Relaxed point defects in Sc3V6C8 (P-31m)

Each is one defect in a periodic cell, named by the atoms that it adds and removes. Nearby atoms may have rearranged, and its site needn't be the most stable one. Unless it was free, the lattice is the bulk crystal's, which may come from another functional.

One interstitial He atom (C24HeSc9V18), relaxed in r2SCAN with the lattice free:
52
Lattice="7.9485 4.5891 0 -7.9485 4.5891 0 5.299 0 7.5286" pbc="T T T"
He 0 0 0
C -2.649 1.529 0
C 2.649 1.529 0
C -5.3 3.06 0
C 0 3.059 0
C 5.3 3.06 0
C 0 6.12 0
V -3.648 2.86 1.228
V 1.657 2.869 1.232
V -0.653 4.589 1.228
V 4.635 4.589 1.232
V -3.648 6.318 1.228
V 1.657 6.309 1.232
V -1.021 1.768 1.262
V -5.907 4.589 1.262
V -1.021 7.41 1.262
C 0.874 1.514 2.287
C -1.781 3.085 2.314
C 3.522 3.078 2.297
C -4.386 4.589 2.314
C 0.905 4.589 2.297
C 6.201 4.589 2.287
C -1.781 6.093 2.314
C 3.522 6.1 2.297
C 0.874 7.664 2.287
Sc 7.949 4.589 3.747
Sc 2.65 1.539 3.764
Sc 0.008 3.064 3.764
Sc 5.291 3.064 3.764
Sc -2.65 4.589 3.781
Sc 2.65 4.589 3.764
Sc 0.008 6.114 3.764
Sc 5.291 6.114 3.764
Sc 2.65 7.64 3.764
C 4.425 1.514 5.241
C 1.777 3.078 5.232
C 7.08 3.085 5.214
C -0.902 4.589 5.241
C 4.394 4.589 5.232
C 9.685 4.589 5.214
C 1.777 6.1 5.232
C 7.08 6.093 5.214
C 4.425 7.664 5.241
V 6.32 1.768 6.267
V 3.642 2.869 6.297
V 8.947 2.86 6.301
V 0.664 4.589 6.297
V 5.952 4.589 6.301
V 11.206 4.589 6.267
V 3.642 6.309 6.297
V 8.947 6.318 6.301
V 6.32 7.41 6.267
